Trigonal Na3LuI6 from first principles

This crystal was derived from Na3LuCl6 (R3; itself a constructed crystal) by replacing Cl by I.

Our DFT code relaxed the cell in HSE06, with our DFT code's soft PAW datasets, plane waves to 420 eV, Gaussian smearing of 0.02 eV, and energies, forces and stresses corrected to twice the k-points along each axis by r2SCAN's change. A copy was also relaxed with r2SCAN (our DFT code), r2SCAN+SOC (our DFT code) and the machine-learned potential PET-MAD-S 1.6+D3(BJ).

Computing times, on virtual CPUs of a shared AMD EPYC server
Method | k-points | One run
HSE06 (our DFT code) | 3×3×3 | 1.7 min on 2 CPUs
r2SCAN (our DFT code) | 5×5×5 | 2.8 min on 1 CPU
MVS (VASP) | 5×5×5 | not given
r2SCAN+SOC (our DFT code) | 5×5×5 | 4.4 min on 6 CPUs
HSE06+BSE (VASP) | 4×4×4 | not given
PET-MAD-S 1.6+D3(BJ) | n/a | 1.3 s on 1 CPU
One run is the wall time to compute the 10-atom cell from scratch, at fixed geometry with those k-points, plus any analysis of its bands, orbitals and charges, which differs between methods. Semilocal runs correct the energies, forces and stresses of HSE06 (our DFT code) for a coarse k-mesh, and a single run's time leaves them out. The time of a method with +BSE in its name includes its semilocal bands and screening, but not the run whose gap it borrows.

The formation energy's elemental references include the I2 molecule.

The crystal is trigonal (R3). Its primitive cell in extended XYZ format, in Å:
10
Lattice="3.9698 2.2919 7.1698 -3.9698 2.2919 7.1698 0 -4.5839 7.1698" pbc="T T T"
Na 0 0 21.403
Na 0 0 17.29
Na 0 0 10.818
I 2.886 0.049 12.227
I -1.401 -2.524 12.227
I -1.485 2.475 12.227
I 1.223 -2.047 8.534
I -2.384 -0.036 8.534
I 1.161 2.083 8.534
Lu 0 0 6.711

Na has 6 I at 3.18 to 3.33 Å; Lu has 6 I at 2.99 to 3.00 Å.

Property | HSE06 | r2SCAN | r2SCAN+SOC | PET-MAD-S 1.6+D3(BJ)
Band gap (eV) | 4.66 | 4.05 | 3.71 | n/a
Formation energy (eV/atom) | −1.534 | −1.640 | −1.625 | −1.728
Volume per atom (Å³) | 39.14 | 38.42 | 38.43 | 36.56
Bulk modulus (GPa) | n/a | n/a | n/a | 17
Harmonic-mean hole mass (m_e) | n/a | 0.88 | n/a | n/a
Shear modulus (GPa) | n/a | n/a | n/a | 7

In HSE06 the gap is indirect. Local-orbital rev-vdW-DF2 in the program CP2K has no result, as it failed a test of convergence.

At 0 K, HSE06 finds no imaginary vibration at the zone centre.